Relaxed surfaces of Fe3Pd4 (I4/mmm)

Miller indices refer to the conventional cell with roughly a = 2.7 Å, c = 26.1 Å. A slab's termination, or an adsorbate's site, needn't be the most stable one. Unless it was free, the lattice is the bulk crystal's, which may come from another functional.

A (104) slab (27 Fe and 36 Pd atoms, net moment 99.1 μB), relaxed in r2SCAN with the first 26 atoms held:
63
Lattice="2.7204 0 0 0 28.4285 0 0 0 26.2801" pbc="T T F"
Fe 1.36 16.088 10.91
Pd 0 5.988 11.142
Pd 1.36 24.111 11.289
Pd 0 13.846 11.453
Pd 1.36 3.541 11.601
Fe 0 21.869 11.833
Fe 1.36 11.611 12
Fe 0 1.353 12.166
Pd 1.36 19.681 12.399
Pd 0 9.376 12.546
Pd 1.36 27.54 12.71
Pd 0 17.235 12.857
Fe 1.36 7.134 13.089
Fe 0 25.305 13.256
Fe 1.36 15.047 13.423
Pd 0 4.946 13.655
Pd 1.36 23.069 13.802
Pd 0 12.805 13.967
Pd 1.36 2.5 14.114
Fe 0 20.828 14.346
Fe 1.36 10.57 14.513
Fe 0 0.312 14.68
Pd 1.36 18.64 14.912
Pd 0 8.335 15.059
Pd 1.36 26.499 15.223
Pd 0 16.193 15.37
Fe 0 3.303 7.375
Pd 1.36 1.124 7.707
Fe 1.36 9.13 8.281
Fe 0 27.331 8.371
Pd 0 7.007 8.532
Fe 1.36 17.02 8.645
Pd 1.36 25.125 8.767
Pd 1.36 4.649 9.036
Pd 0 14.848 8.954
Fe 0 22.892 9.443
Fe 0 2.387 9.633
Fe 1.36 12.613 9.608
Pd 1.36 20.761 9.832
Pd 0 10.446 9.986
Pd 1.36 0.155 10.231
Pd 0 18.371 10.294
Fe 1.36 8.156 10.527
Fe 0 26.33 10.687
Fe 1.36 6.109 15.639
Fe 0 24.267 15.844
Fe 1.36 14.005 15.929
Pd 0 3.903 16.142
Pd 1.36 21.973 16.278
Pd 0 11.747 16.488
Pd 1.36 1.46 16.619
Fe 1.36 9.542 16.907
Fe 0 19.733 16.907
Fe 0 27.707 17.166
Pd 1.36 17.576 17.437
Pd 0 7.267 17.577
Pd 0 15.089 17.808
Pd 1.36 25.468 17.776
Fe 1.36 5.031 18.018
Fe 0 23.237 18.122
Pd 0 2.878 18.652
Pd 1.36 21.031 18.771
Pd 1.36 0.363 19.048
